Relaxed surfaces of Y12Ni6Sb (Im-3)

Miller indices refer to the conventional cell with roughly a = 9.8 Å. A slab's termination, or an adsorbate's site, needn't be the most stable one. Unless it was free, the lattice is the bulk crystal's, which may come from another functional.

A (110) slab with H2O added as an adsorbate (H2Ni24OSb4Y48, net moment 3.3 μB), relaxed in r2SCAN with the first 39 atoms held:
79
Lattice="8.4355 0 0 -2.8118 15.9061 0 0 0 29.0751" pbc="T T F"
Sb 0.142 0.102 6.796
Y 5.586 9.862 7.298
Y 2.698 1.893 7.366
Ni 4.822 3.558 7.477
Ni -0.675 11.352 7.454
Y 7.716 3.141 7.718
Y -0.073 14.189 7.743
Y 5.627 6.195 7.755
Y 2.119 11.146 7.83
Y 5.756 0.292 8.421
Y 5.021 13.317 8.42
Y 2.219 5.247 8.459
Y 0.051 8.268 8.473
Ni -0.799 5.374 9.175
Ni 1.986 13.337 9.19
Ni 4.763 10.945 9.605
Ni 3.599 0.979 9.818
Ni 2.182 3.039 9.836
Y 3.471 8.41 9.787
Ni 6.318 8.978 9.763
Y 0.681 0.504 9.874
Y -0.686 11.469 9.925
Y 5.012 3.51 9.958
Ni 0.812 6.524 10.441
Ni 3.554 14.45 10.479
Y -0.009 3.717 11.187
Y 6.301 6.712 11.183
Y 2.764 11.633 11.203
Y 0.618 14.638 11.198
Y 6.266 0.748 11.963
Y 2.819 5.679 11.976
Y 0.665 8.706 11.984
Y 5.604 13.639 11.968
Y 2.851 2.015 12.412
Ni 3.5 8.431 12.43
Y 5.628 9.956 12.364
Ni 0.779 0.376 12.49
Sb 5.648 3.996 13.3
Sb -0.025 11.91 13.275
Ni 2.127 7.475 14.137
Ni 4.854 15.514 14.086
Y -0.002 5.952 14.206
Y 2.773 13.893 14.168
Y 0.012 2.261 14.589
Y 4.963 7.199 14.59
Y 2.805 10.231 14.599
Y -0.636 15.154 14.612
Y 5.001 1.274 15.397
Y 2.85 4.274 15.393
Y -0.686 9.197 15.39
Y 5.64 12.2 15.376
Ni 2.079 1.459 16.074
Ni 4.814 9.4 16.118
Y 0.625 12.396 16.624
Y 6.322 4.441 16.657
Ni 2.024 14.906 16.744
Y 4.943 15.403 16.702
Ni -0.71 6.926 16.796
Y 2.147 7.511 16.779
Ni 3.474 12.851 16.769
Ni 0.889 4.991 17.037
Ni 3.633 2.576 17.411
Ni 6.412 10.548 17.392
Y 0.608 2.58 18.106
Y 5.56 7.645 18.089
Y 3.398 10.628 18.146
Y -0.12 15.632 18.151
Y 3.515 4.806 18.781
Y -0.01 9.713 18.809
Y -2.094 12.779 18.842
Y 5.698 1.742 18.854
Ni 6.28 4.597 19.13
Ni 0.815 12.335 19.108
Y 2.924 14.029 19.204
Y 0.055 6.074 19.301
Sb 5.487 15.819 19.778
H 2.502 6.959 20.18
O 2.233 6.08 20.625
H 2.456 6.158 21.566

A (110) slab with NH3 added as an adsorbate (H3NNi24Sb4Y48, net moment 2.3 μB), relaxed in r2SCAN with the first 39 atoms held:
80
Lattice="8.4355 0 0 -2.8118 15.9061 0 0 0 29.0751" pbc="T T F"
Sb 0.142 0.102 6.796
Y 5.586 9.862 7.298
Y 2.698 1.893 7.366
Ni 4.822 3.558 7.477
Ni -0.675 11.352 7.454
Y 7.716 3.141 7.718
Y -0.073 14.189 7.743
Y 5.627 6.195 7.755
Y 2.119 11.146 7.83
Y 5.756 0.292 8.421
Y 5.021 13.317 8.42
Y 2.219 5.247 8.459
Y 0.051 8.268 8.473
Ni -0.799 5.374 9.175
Ni 1.986 13.337 9.19
Ni 4.763 10.945 9.605
Ni 3.599 0.979 9.818
Ni 2.182 3.039 9.836
Y 3.471 8.41 9.787
Ni 6.318 8.978 9.763
Y 0.681 0.504 9.874
Y -0.686 11.469 9.925
Y 5.012 3.51 9.958
Ni 0.812 6.524 10.441
Ni 3.554 14.45 10.479
Y -0.009 3.717 11.187
Y 6.301 6.712 11.183
Y 2.764 11.633 11.203
Y 0.618 14.638 11.198
Y 6.266 0.748 11.963
Y 2.819 5.679 11.976
Y 0.665 8.706 11.984
Y 5.604 13.639 11.968
Y 2.851 2.015 12.412
Ni 3.5 8.431 12.43
Y 5.628 9.956 12.364
Ni 0.779 0.376 12.49
Sb 5.648 3.996 13.3
Sb -0.025 11.91 13.275
Ni 2.12 7.475 14.134
Ni 4.854 15.53 14.095
Y -0.013 5.943 14.204
Y 2.78 13.898 14.17
Y 0.018 2.274 14.611
Y 4.96 7.199 14.591
Y 2.814 10.231 14.599
Y -0.644 15.157 14.606
Y 4.999 1.261 15.402
Y 2.861 4.261 15.364
Y -0.671 9.193 15.38
Y 5.647 12.197 15.392
Ni 2.081 1.458 16.091
Ni 4.821 9.373 16.13
Y 0.632 12.381 16.616
Y 6.298 4.421 16.65
Ni 3.452 12.852 16.727
Y 4.94 15.417 16.718
Ni -0.707 6.946 16.815
Y 2.145 7.501 16.765
Ni 2.045 14.928 16.795
Ni 0.805 4.957 16.885
Ni 3.64 2.569 17.414
Ni 6.434 10.513 17.392
Y 0.637 2.603 18.149
Y 5.565 7.616 18.119
Y 3.423 10.641 18.114
Y -0.146 15.586 18.13
Y 3.463 4.786 18.734
Y 0.014 9.697 18.803
Y 5.682 1.767 18.947
Y -2.088 12.739 18.861
Ni 6.22 4.693 19.114
Ni 0.78 12.379 19.1
Y 2.973 13.96 19.183
Y 0.065 6.01 19.265
Sb 5.515 15.793 19.801
N 5.331 1.775 21.424
H 5.468 2.736 21.725
H 4.43 1.471 21.778
H 6.056 1.213 21.862
